Relaxed crystal structures

Cs2TiP4O13 (P-1), relaxed in HSE06:
{"group": "P-1", "cell": {"a": 5.177, "b": 8.117, "c": 16.068, "alpha": 85.18, "beta": 83.84, "gamma": 80.08}, "sites": [["Cs", "2i", 0.1903, 0.2392, 0.4905], ["Cs", "2i", 0.2231, 0.1953, 0.9732], ["Ti", "2i", 0.0418, 0.436, 0.2416], ["P", "2i", 0.1681, 0.9095, 0.6972], ["P", "2i", 0.1768, 0.8133, 0.2127], ["P", "2i", 0.3828, 0.7264, 0.8486], ["P", "2i", 0.4623, 0.5937, 0.3365], ["O", "2i", 0.0163, 0.0925, 0.7157], ["O", "2i", 0.032, 0.2097, 0.2904], ["O", "2i", 0.0477, 0.6654, 0.1961], ["O", "2i", 0.2127, 0.5966, 0.8318], ["O", "2i", 0.2449, 0.4787, 0.675], ["O", "2i", 0.2414, 0.9227, 0.1391], ["O", "2i", 0.3013, 0.8082, 0.928], ["O", "2i", 0.3115, 0.9213, 0.6137], ["O", "2i", 0.297, 0.4645, 0.315], ["O", "2i", 0.3261, 0.3533, 0.1595], ["O", "2i", 0.3549, 0.8655, 0.7702], ["O", "2i", 0.3729, 0.6642, 0.4184], ["O", "2i", 0.4274, 0.7397, 0.2606]]}

HgTiO3 (R3c), relaxed in HSE06:
{"group": "R3c", "cell": {"a": 5.377, "c": 13.725}, "sites": [["Hg", "6a", 0, 0, 0.26], ["Ti", "6a", 0, 0, 0.0131], ["O", "18b", 0.4134, -0.0022, 0.2497]]}

CaPd3Ti4O12 (Im-3), relaxed in HSE06:
{"group": "Im-3", "cell": {"a": 7.466}, "sites": [["Ca", "2a", 0, 0, 0], ["Pd", "6b", 0, 0.5, 0.5], ["Ti", "8c", 0.25, 0.25, 0.25], ["O", "24g", 0, 0.1796, 0.2951]]}

Ba3Pb2TiO9 (P-3m1), relaxed in HSE06:
{"group": "P-3m1", "cell": {"a": 5.889, "c": 7.223}, "sites": [["Ba", "1a", 0, 0, 0], ["Ba", "2d", "1/3", "2/3", 0.6672], ["Ti", "1b", 0, 0, 0.5], ["Pb", "2d", "1/3", "2/3", 0.1776], ["O", "3e", 0.5, 0, 0], ["O", "6i", 0.1584, 0.8416, 0.344]]}

Ba4Pb3TiO12 (Im-3m), relaxed in HSE06:
{"group": "Im-3m", "cell": {"a": 8.39}, "sites": [["Ba", "8c", 0.25, 0.25, 0.25], ["Ti", "2a", 0, 0, 0], ["Pb", "6b", 0, 0.5, 0.5], ["O", "12e", 0.2375, 0, 0], ["O", "12d", 0.25, 0, 0.5]]}

Ba4Pb3TiO12 (R-3c), relaxed in HSE06:
{"group": "R-3c", "cell": {"a": 11.88, "c": 14.482}, "sites": [["Ba", "6a", 0, 0, 0.25], ["Ba", "18e", 0.499, 0, 0.25], ["Pb", "18d", 0.5, 0, 0], ["Ti", "6b", 0, 0, 0], ["O", "18e", 0.2321, 0, 0.25], ["O", "18e", 0.7316, 0, 0.25], ["O", "36f", 0.0647, 0.158, 0.9208]]}

Ba7SrPb6Ti2O24 (R32), relaxed in HSE06:
{"group": "R32", "cell": {"a": 11.864, "c": 14.424}, "sites": [["Sr", "3a", 0, 0, 0], ["Ba", "3b", 0, 0, 0.5], ["Ba", "9d", 0.5003, 0, 0], ["Ba", "9e", 0.5027, 0, 0.5], ["Pb", "18f", 0.4992, -0.0004, 0.7491], ["Ti", "6c", 0, 0, 0.2464], ["O", "9d", 0.218, 0, 0], ["O", "9d", 0.728, 0, 0], ["O", "9e", 0.7688, 0, 0.5], ["O", "9e", 0.2733, 0, 0.5], ["O", "18f", 0.0619, 0.1596, 0.6708], ["O", "18f", 0.9387, 0.8438, 0.83]]}

LiCu3Ti2O6 (C2/m), relaxed in HSE06:
{"group": "C2/m", "cell": {"a": 5.205, "b": 8.998, "c": 5.977, "beta": 106.97}, "sites": [["Li", "2a", 0, 0, 0], ["Ti", "4g", 0, 0.3333, 0], ["Cu", "2d", 0.5, 0, 0.5], ["Cu", "4h", 0.5, 0.3272, 0.5], ["O", "4i", 0.4233, 0, 0.1799], ["O", "8j", 0.3792, 0.3199, 0.1788]]}

Ba7SrPb6Ti2O24 (R3), relaxed in HSE06:
{"group": "R3", "cell": {"a": 5.921, "c": 57.82}, "sites": [["Ti", "3a", 0, 0, 0.0004], ["Ti", "3a", 0, 0, 0.5], ["Pb", "3a", 0, 0, 0.373], ["Pb", "3a", 0, 0, 0.7495], ["Pb", "3a", 0, 0, 0.1263], ["Pb", "3a", 0, 0, 0.8735], ["Pb", "3a", 0, 0, 0.2503], ["Pb", "3a", 0, 0, 0.6272], ["Sr", "3a", 0, 0, 0.6878], ["Ba", "3a", 0, 0, 0.0613], ["Ba", "3a", 0, 0, 0.4383], ["Ba", "3a", 0, 0, 0.8127], ["Ba", "3a", 0, 0, 0.1872], ["Ba", "3a", 0, 0, 0.562], ["Ba", "3a", 0, 0, 0.9385], ["Ba", "3a", 0, 0, 0.3131], ["O", "9b", 0.436, 0.9812, 0.6862], ["O", "9b", 0.5481, 0.0051, 0.0606], ["O", "9b", 0.4584, -0.001, 0.438], ["O", "9b", 0.5351, 0.0175, 0.8137], ["O", "9b", 0.4653, 0.9827, 0.186], ["O", "9b", 0.5399, 0.0009, 0.5618], ["O", "9b", 0.4583, 0.0004, 0.9386], ["O", "9b", 0.5456, 0.0166, 0.3145]]}

Ba7SrPb6Ti2O24 (R3), relaxed in HSE06:
{"group": "R3", "cell": {"a": 11.863, "c": 14.434}, "sites": [["Ba", "3a", 0, 0, 0], ["Ba", "9b", 0.0004, 0.5028, 0.9974], ["Ba", "9b", 0.1671, 0.8322, 0.8307], ["Sr", "3a", 0, 0, 0.5086], ["Pb", "9b", 0.0008, 0.4999, 0.2466], ["Pb", "9b", 0.1664, 0.3341, 0.0813], ["Ti", "3a", 0, 0, 0.2528], ["Ti", "3a", 0, 0, 0.7474], ["O", "9b", 0, 0.2181, 0.497], ["O", "9b", 0.0002, 0.2734, 0.9966], ["O", "9b", 0.0013, 0.7286, 0.4958], ["O", "9b", 0.0008, 0.7692, 0.996], ["O", "9b", 0.0604, 0.9045, 0.6657], ["O", "9b", 0.0628, 0.1602, 0.1667], ["O", "9b", 0.157, 0.0946, 0.3251], ["O", "9b", 0.1586, 0.0611, 0.8255]]}

Ba7SrPb6Ti2O24 (Cm), relaxed in HSE06:
{"group": "Cm", "cell": {"a": 11.842, "b": 11.81, "c": 8.442, "beta": 90.04}, "sites": [["Ba", "2a", 0, 0, 0], ["Ba", "2a", 0.0017, 0, 0.501], ["Ba", "2a", 0.4804, 0, 0.5003], ["Ba", "4b", 0.238, 0.2429, 0.5003], ["Ba", "4b", 0.2393, 0.2437, 0.0001], ["Sr", "2a", 0.4711, 0, 0.0052], ["Pb", "2a", 0.7381, 0, 0.2476], ["Pb", "2a", 0.7378, 0, 0.7505], ["Pb", "4b", 0.489, 0.2492, 0.2464], ["Pb", "4b", 0.4892, 0.2492, 0.7486], ["Ti", "2a", 0.2405, 0, 0.2638], ["Ti", "2a", 0.2407, 0, 0.7693], ["O", "2a", 0.2372, 0, 0.981], ["O", "2a", 0.2445, 0, 0.4758], ["O", "2a", 0.6908, 0, 0.9987], ["O", "2a", 0.7777, 0, 0.4986], ["O", "4b", 0.0106, 0.277, 0.9969], ["O", "4b", 0.1144, 0.3726, 0.2931], ["O", "4b", 0.1148, 0.3725, 0.7016], ["O", "4b", 0.1221, 0.1181, 0.2449], ["O", "4b", 0.1221, 0.1177, 0.74], ["O", "4b", 0.3577, 0.1163, 0.7502], ["O", "4b", 0.3586, 0.1158, 0.2323], ["O", "4b", 0.3648, 0.3739, 0.2024], ["O", "4b", 0.3649, 0.3737, 0.7928], ["O", "4b", 0.4654, 0.2671, 0.497]]}
